Relaxed structures from a DFT study of CH3OH adsorbed on Al-terminated γ-TiAl(110)

They can include metastable forms and reference structures, such as a clean host or a free molecule. Learned potentials proposed many of the starting structures, and made any amorphous part.

A slab (Al48CH4OTi36), relaxed in rev-vdW-DF2 with the first 48 atoms held:
90
Lattice="12.1905 0 0 -4.0635 11.2331 0 0 0 25" pbc="T T F"
Al 0 1.404 6
Al 4.064 1.404 6
Al 8.127 1.404 6
Al 0 4.212 6
Al 4.064 4.212 6
Al 8.127 4.212 6
Al 0 7.021 6
Al 4.064 7.021 6
Al 8.127 7.021 6
Al 0 9.829 6
Al 4.064 9.829 6
Al 8.127 9.829 6
Ti 2.032 0 7.404
Ti 6.095 0 7.404
Ti 10.159 0 7.404
Ti 2.032 2.808 7.404
Ti 6.095 2.808 7.404
Ti 10.159 2.808 7.404
Ti -2.032 5.617 7.404
Ti 2.032 5.617 7.404
Ti 6.095 5.617 7.404
Ti -2.032 8.425 7.404
Ti 2.032 8.425 7.404
Ti 6.095 8.425 7.404
Al 0 1.404 8.808
Al 4.064 1.404 8.808
Al 8.127 1.404 8.808
Al 0 4.212 8.808
Al 4.064 4.212 8.808
Al 8.127 4.212 8.808
Al 0 7.021 8.808
Al 4.064 7.021 8.808
Al 8.127 7.021 8.808
Al 0 9.829 8.808
Al 4.064 9.829 8.808
Al 8.127 9.829 8.808
Ti 2.032 0 10.212
Ti 6.095 0 10.212
Ti 10.159 0 10.212
Ti 2.032 2.808 10.212
Ti 6.095 2.808 10.212
Ti 10.159 2.808 10.212
Ti -2.032 5.617 10.212
Ti 2.032 5.617 10.212
Ti 6.095 5.617 10.212
Ti -2.032 8.425 10.212
Ti 2.032 8.425 10.212
Ti 6.095 8.425 10.212
Al 0.002 1.408 11.628
Al 4.061 1.398 11.638
Al 8.127 1.402 11.636
Al 0.003 4.215 11.633
Al 4.064 4.213 11.633
Al 8.126 4.21 11.634
Al -0.002 7.026 11.637
Al 4.065 7.024 11.637
Al 8.127 7.016 11.629
Al -0.006 9.829 11.644
Al 4.069 9.828 11.64
Al 8.126 9.83 11.636
Ti 10.169 0.001 13.048
Ti 2.043 2.812 13.039
Ti 6.088 2.803 13.047
Ti 10.156 2.81 13.043
Ti -2.026 5.613 13.041
Ti 2.031 5.623 13.047
Ti 6.091 5.614 13.043
Ti -2.057 8.428 13.064
Ti 2.031 8.43 13.056
Ti 6.112 8.424 13.053
Ti -2.058 11.228 13.071
Ti 2.036 11.227 13.056
Al 0.009 1.431 14.334
Al 8.13 6.996 14.346
Al 4.059 1.399 14.366
Al 8.128 1.403 14.368
Al 0.004 4.216 14.36
Al 4.063 4.214 14.365
Al 8.125 4.207 14.36
Al -0.005 7.024 14.368
Al 4.067 7.024 14.368
Al -0.012 9.828 14.376
Al 4.079 9.828 14.38
Al 8.154 9.831 14.47
H 6.566 9.578 16.256
O 7.534 9.709 16.407
H 11.313 0.43 17.146
C 7.761 10.728 17.421
H -3.347 10.892 17.455
H 7.401 10.356 18.388

A slab (Al48CH4OTi36), relaxed in rev-vdW-DF2 with the first 48 atoms held:
90
Lattice="12.1905 0 0 -4.0635 11.2331 0 0 0 25" pbc="T T F"
Al 0 1.404 6
Al 4.064 1.404 6
Al 8.127 1.404 6
Al 0 4.212 6
Al 4.064 4.212 6
Al 8.127 4.212 6
Al 0 7.021 6
Al 4.064 7.021 6
Al 8.127 7.021 6
Al 0 9.829 6
Al 4.064 9.829 6
Al 8.127 9.829 6
Ti 2.032 0 7.404
Ti 6.095 0 7.404
Ti 10.159 0 7.404
Ti 2.032 2.808 7.404
Ti 6.095 2.808 7.404
Ti 10.159 2.808 7.404
Ti -2.032 5.617 7.404
Ti 2.032 5.617 7.404
Ti 6.095 5.617 7.404
Ti -2.032 8.425 7.404
Ti 2.032 8.425 7.404
Ti 6.095 8.425 7.404
Al 0 1.404 8.808
Al 4.064 1.404 8.808
Al 8.127 1.404 8.808
Al 0 4.212 8.808
Al 4.064 4.212 8.808
Al 8.127 4.212 8.808
Al 0 7.021 8.808
Al 4.064 7.021 8.808
Al 8.127 7.021 8.808
Al 0 9.829 8.808
Al 4.064 9.829 8.808
Al 8.127 9.829 8.808
Ti 2.032 0 10.212
Ti 6.095 0 10.212
Ti 10.159 0 10.212
Ti 2.032 2.808 10.212
Ti 6.095 2.808 10.212
Ti 10.159 2.808 10.212
Ti -2.032 5.617 10.212
Ti 2.032 5.617 10.212
Ti 6.095 5.617 10.212
Ti -2.032 8.425 10.212
Ti 2.032 8.425 10.212
Ti 6.095 8.425 10.212
Al -0.001 1.401 11.635
Al 4.067 1.407 11.632
Al 8.127 1.404 11.633
Al 0.001 4.208 11.629
Al 4.062 4.219 11.637
Al 8.127 4.215 11.636
Al -0.001 7.019 11.636
Al 4.057 7.021 11.644
Al 8.132 7.022 11.64
Al 0.001 9.832 11.628
Al 4.061 9.824 11.638
Al 8.128 9.827 11.637
Ti 2.034 0.002 13.042
Ti 6.101 0.002 13.04
Ti 2.043 2.804 13.039
Ti 6.093 2.815 13.045
Ti 10.15 2.805 13.045
Ti -2.023 5.615 13.048
Ti 6.088 11.229 13.05
Ti 2.006 5.62 13.071
Ti 6.098 5.624 13.056
Ti -2.017 8.425 13.051
Ti 2.005 8.42 13.066
Ti 6.097 8.422 13.057
Al 0.007 4.184 14.334
Al 0.005 9.851 14.346
Al 0.001 1.4 14.359
Al 4.069 1.408 14.361
Al 8.123 1.404 14.366
Al 4.062 4.217 14.366
Al 8.126 4.215 14.369
Al 4.052 7.021 14.376
Al 8.142 7.023 14.379
Al 4.056 9.824 14.367
Al 8.132 9.829 14.368
Al 0.027 7.017 14.47
H -1.587 7.248 16.23
O -0.618 7.132 16.399
H -0.881 5.173 17.134
C -0.394 6.119 17.419
H 0.691 5.977 17.478
H -0.783 6.484 18.377

A slab (Al48CH4OTi36), relaxed in rev-vdW-DF2 with the first 48 atoms held:
90
Lattice="12.1905 0 0 -4.0635 11.2331 0 0 0 25" pbc="T T F"
Al 0 1.404 6
Al 4.064 1.404 6
Al 8.127 1.404 6
Al 0 4.212 6
Al 4.064 4.212 6
Al 8.127 4.212 6
Al 0 7.021 6
Al 4.064 7.021 6
Al 8.127 7.021 6
Al 0 9.829 6
Al 4.064 9.829 6
Al 8.127 9.829 6
Ti 2.032 0 7.404
Ti 6.095 0 7.404
Ti 10.159 0 7.404
Ti 2.032 2.808 7.404
Ti 6.095 2.808 7.404
Ti 10.159 2.808 7.404
Ti -2.032 5.617 7.404
Ti 2.032 5.617 7.404
Ti 6.095 5.617 7.404
Ti -2.032 8.425 7.404
Ti 2.032 8.425 7.404
Ti 6.095 8.425 7.404
Al 0 1.404 8.808
Al 4.064 1.404 8.808
Al 8.127 1.404 8.808
Al 0 4.212 8.808
Al 4.064 4.212 8.808
Al 8.127 4.212 8.808
Al 0 7.021 8.808
Al 4.064 7.021 8.808
Al 8.127 7.021 8.808
Al 0 9.829 8.808
Al 4.064 9.829 8.808
Al 8.127 9.829 8.808
Ti 2.032 0 10.212
Ti 6.095 0 10.212
Ti 10.159 0 10.212
Ti 2.032 2.808 10.212
Ti 6.095 2.808 10.212
Ti 10.159 2.808 10.212
Ti -2.032 5.617 10.212
Ti 2.032 5.617 10.212
Ti 6.095 5.617 10.212
Ti -2.032 8.425 10.212
Ti 2.032 8.425 10.212
Ti 6.095 8.425 10.212
Al 0 1.399 11.629
Al 4.061 1.41 11.637
Al 8.128 1.407 11.637
Al -0.001 4.214 11.635
Al 4.057 4.213 11.644
Al 8.132 4.212 11.64
Al 0.002 7.024 11.628
Al 4.061 7.015 11.638
Al 8.127 7.019 11.636
Al 0.003 9.832 11.633
Al 4.064 9.83 11.633
Al 8.126 9.826 11.634
Ti 6.094 0.007 13.047
Ti -2.022 5.618 13.048
Ti -2.035 8.427 13.043
Ti 2.043 8.429 13.039
Ti 6.088 8.42 13.047
Ti -2.026 11.23 13.042
Ti 6.091 11.23 13.043
Ti 2.005 2.812 13.065
Ti 6.095 2.813 13.056
Ti 10.175 2.808 13.052
Ti 2.006 5.612 13.07
Ti 6.099 5.611 13.057
Al 0.003 1.38 14.346
Al 0.009 7.048 14.334
Al 4.058 1.408 14.367
Al 8.131 1.407 14.368
Al 4.052 4.212 14.376
Al 8.143 4.211 14.38
Al 4.059 7.016 14.366
Al 8.128 7.02 14.368
Al 0.004 9.833 14.36
Al 4.063 9.831 14.366
Al 8.125 9.824 14.36
Al 0.027 4.215 14.469
H 10.622 4.007 16.255
O -0.595 4.104 16.405
H -0.813 6.059 17.164
C -0.329 5.106 17.426
H 0.758 5.236 17.453
H -0.693 4.736 18.392

A slab (Al48CH4OTi36), relaxed in rev-vdW-DF2 with the first 48 atoms held:
90
Lattice="12.1905 0 0 -4.0635 11.2331 0 0 0 25" pbc="T T F"
Al 0 1.404 6
Al 4.064 1.404 6
Al 8.127 1.404 6
Al 0 4.212 6
Al 4.064 4.212 6
Al 8.127 4.212 6
Al 0 7.021 6
Al 4.064 7.021 6
Al 8.127 7.021 6
Al 0 9.829 6
Al 4.064 9.829 6
Al 8.127 9.829 6
Ti 2.032 0 7.404
Ti 6.095 0 7.404
Ti 10.159 0 7.404
Ti 2.032 2.808 7.404
Ti 6.095 2.808 7.404
Ti 10.159 2.808 7.404
Ti -2.032 5.617 7.404
Ti 2.032 5.617 7.404
Ti 6.095 5.617 7.404
Ti -2.032 8.425 7.404
Ti 2.032 8.425 7.404
Ti 6.095 8.425 7.404
Al 0 1.404 8.808
Al 4.064 1.404 8.808
Al 8.127 1.404 8.808
Al 0 4.212 8.808
Al 4.064 4.212 8.808
Al 8.127 4.212 8.808
Al 0 7.021 8.808
Al 4.064 7.021 8.808
Al 8.127 7.021 8.808
Al 0 9.829 8.808
Al 4.064 9.829 8.808
Al 8.127 9.829 8.808
Ti 2.032 0 10.212
Ti 6.095 0 10.212
Ti 10.159 0 10.212
Ti 2.032 2.808 10.212
Ti 6.095 2.808 10.212
Ti 10.159 2.808 10.212
Ti -2.032 5.617 10.212
Ti 2.032 5.617 10.212
Ti 6.095 5.617 10.212
Ti -2.032 8.425 10.212
Ti 2.032 8.425 10.212
Ti 6.095 8.425 10.212
Al 0.003 1.409 11.638
Al 4.062 1.401 11.629
Al 8.126 1.406 11.637
Al 0.007 4.213 11.644
Al 4.065 4.214 11.636
Al 8.122 4.211 11.64
Al 0.002 7.014 11.637
Al 4.063 7.026 11.629
Al 8.127 7.018 11.636
Al -0.003 9.826 11.632
Al 4.064 9.832 11.635
Al 8.128 9.829 11.633
Ti 10.166 0.005 13.05
Ti 6.086 5.619 13.048
Ti -2.03 8.418 13.045
Ti 2.02 8.429 13.039
Ti 6.104 8.428 13.045
Ti -2.037 11.231 13.04
Ti 2.03 11.231 13.042
Ti 2.058 2.813 13.065
Ti 6.08 2.808 13.052
Ti 10.157 2.811 13.057
Ti 2.058 5.613 13.071
Ti 10.155 5.609 13.056
Al 4.058 1.382 14.346
Al 4.057 7.05 14.334
Al 0.008 1.409 14.367
Al 8.122 1.404 14.368
Al 0.011 4.212 14.376
Al 8.112 4.21 14.379
Al 0.002 7.016 14.366
Al 8.127 7.018 14.369
Al -0.005 9.825 14.361
Al 4.063 9.833 14.359
Al 8.132 9.829 14.366
Al 4.037 4.217 14.471
H 5.639 3.958 16.239
O 4.673 4.096 16.404
H 4.982 6.05 17.132
C 4.468 5.12 17.417
H 3.387 5.291 17.468
H 4.84 4.749 18.38

A slab (Al48CH4OTi36), relaxed in rev-vdW-DF2 with the first 48 atoms held:
90
Lattice="12.1905 0 0 -4.0635 11.2331 0 0 0 25" pbc="T T F"
Al 0 1.404 6
Al 4.064 1.404 6
Al 8.127 1.404 6
Al 0 4.212 6
Al 4.064 4.212 6
Al 8.127 4.212 6
Al 0 7.021 6
Al 4.064 7.021 6
Al 8.127 7.021 6
Al 0 9.829 6
Al 4.064 9.829 6
Al 8.127 9.829 6
Ti 2.032 0 7.404
Ti 6.095 0 7.404
Ti 10.159 0 7.404
Ti 2.032 2.808 7.404
Ti 6.095 2.808 7.404
Ti 10.159 2.808 7.404
Ti -2.032 5.617 7.404
Ti 2.032 5.617 7.404
Ti 6.095 5.617 7.404
Ti -2.032 8.425 7.404
Ti 2.032 8.425 7.404
Ti 6.095 8.425 7.404
Al 0 1.404 8.808
Al 4.064 1.404 8.808
Al 8.127 1.404 8.808
Al 0 4.212 8.808
Al 4.064 4.212 8.808
Al 8.127 4.212 8.808
Al 0 7.021 8.808
Al 4.064 7.021 8.808
Al 8.127 7.021 8.808
Al 0 9.829 8.808
Al 4.064 9.829 8.808
Al 8.127 9.829 8.808
Ti 2.032 0 10.212
Ti 6.095 0 10.212
Ti 10.159 0 10.212
Ti 2.032 2.808 10.212
Ti 6.095 2.808 10.212
Ti 10.159 2.808 10.212
Ti -2.032 5.617 10.212
Ti 2.032 5.617 10.212
Ti 6.095 5.617 10.212
Ti -2.032 8.425 10.212
Ti 2.032 8.425 10.212
Ti 6.095 8.425 10.212
Al 0.001 1.407 11.634
Al 4.063 1.403 11.633
Al 8.124 1.402 11.633
Al 0 4.215 11.636
Al 4.066 4.219 11.638
Al 8.125 4.209 11.629
Al -0.005 7.022 11.64
Al 4.07 7.021 11.644
Al 8.128 7.02 11.636
Al -0.001 9.826 11.637
Al 4.066 9.824 11.637
Al 8.127 9.834 11.629
Ti 2.036 0.003 13.043
Ti 10.153 0.004 13.041
Ti 2.039 2.813 13.047
Ti 6.084 2.805 13.039
Ti 10.162 2.807 13.043
Ti 10.149 5.615 13.046
Ti 2.033 11.227 13.047
Ti 2.028 5.622 13.056
Ti 6.122 5.622 13.071
Ti -2.048 8.426 13.053
Ti 2.033 8.42 13.056
Ti 6.121 8.422 13.065
Al 8.118 4.186 14.335
Al 8.124 9.854 14.346
Al 0.002 1.409 14.36
Al 4.064 1.403 14.366
Al 8.123 1.401 14.36
Al -0.001 4.213 14.368
Al 4.068 4.218 14.366
Al -0.015 7.022 14.379
Al 4.075 7.022 14.376
Al -0.004 9.826 14.368
Al 4.069 9.826 14.368
Al 8.1 7.018 14.472
H -2.492 7.314 16.236
O 8.737 7.15 16.404
H 9.103 5.2 17.118
C 8.566 6.115 17.412
H 7.491 5.915 17.469
H 8.934 6.491 18.375
